Relaxed structures: Fm-3m Au(100) on Fm-3m GeTe(100)

2 cells of Au(100) on 1 of GeTe(100), with [010] along [011]; the film is strained by +2.2% and +2.2% in the plane and −4.2% along its normal. The learned potential PET-MAD placed the film on the substrate, for up to three pairs of terminations. DFT then relaxed up to 6 Å on each side of the interface, with the rest of the substrate held and the rest of the film rigid, and the same atoms of each slab alone.

The interface (Au12Ge8Te8), relaxed in r2SCAN+rVV10:
28
Lattice="4.2036 0 0 0 4.2036 0 0 0 48" pbc="T T F"
Te 0.001 4.084 7.299
Ge 2.103 2.269 7.471
Ge 4.2 0.091 10.133
Te 2.103 2.001 10.252
Te 0 0 13.275
Ge 2.102 2.102 13.275
Ge 0 0 16.247
Te 2.102 2.102 16.247
Te 0 0 19.22
Ge 2.102 2.102 19.22
Ge 0 0 22.192
Te 2.102 2.102 22.192
Ge 2.107 1.899 25.135
Te 0.004 4.198 25.156
Te 2.116 2.064 28.034
Ge 0.016 3.937 28.244
Au 2.133 2.029 30.799
Au 0.031 4.114 30.769
Au 0.032 2.017 32.768
Au 2.134 4.129 32.77
Au 2.135 2.023 34.711
Au 0.033 4.122 34.724
Au 0.033 2.02 36.685
Au 2.135 4.122 36.685
Au 2.133 2.018 38.674
Au 0.032 4.119 38.674
Au 0.034 2.018 40.626
Au 2.136 4.119 40.626

The strained slab of Fm-3m Au(100) alone (Au12), relaxed in r2SCAN+rVV10:
12
Lattice="4.2036 0 0 0 4.2036 0 0 0 23.04" pbc="T T F"
Au 2.141 2.01 6.626
Au 0.039 4.111 6.626
Au 0.039 2.01 8.58
Au 2.14 4.111 8.58
Au 2.14 2.01 10.538
Au 0.039 4.112 10.538
Au 0.039 2.01 12.511
Au 2.141 4.112 12.511
Au 2.14 2.007 14.5
Au 0.038 4.109 14.5
Au 0.04 2.007 16.451
Au 2.142 4.109 16.451
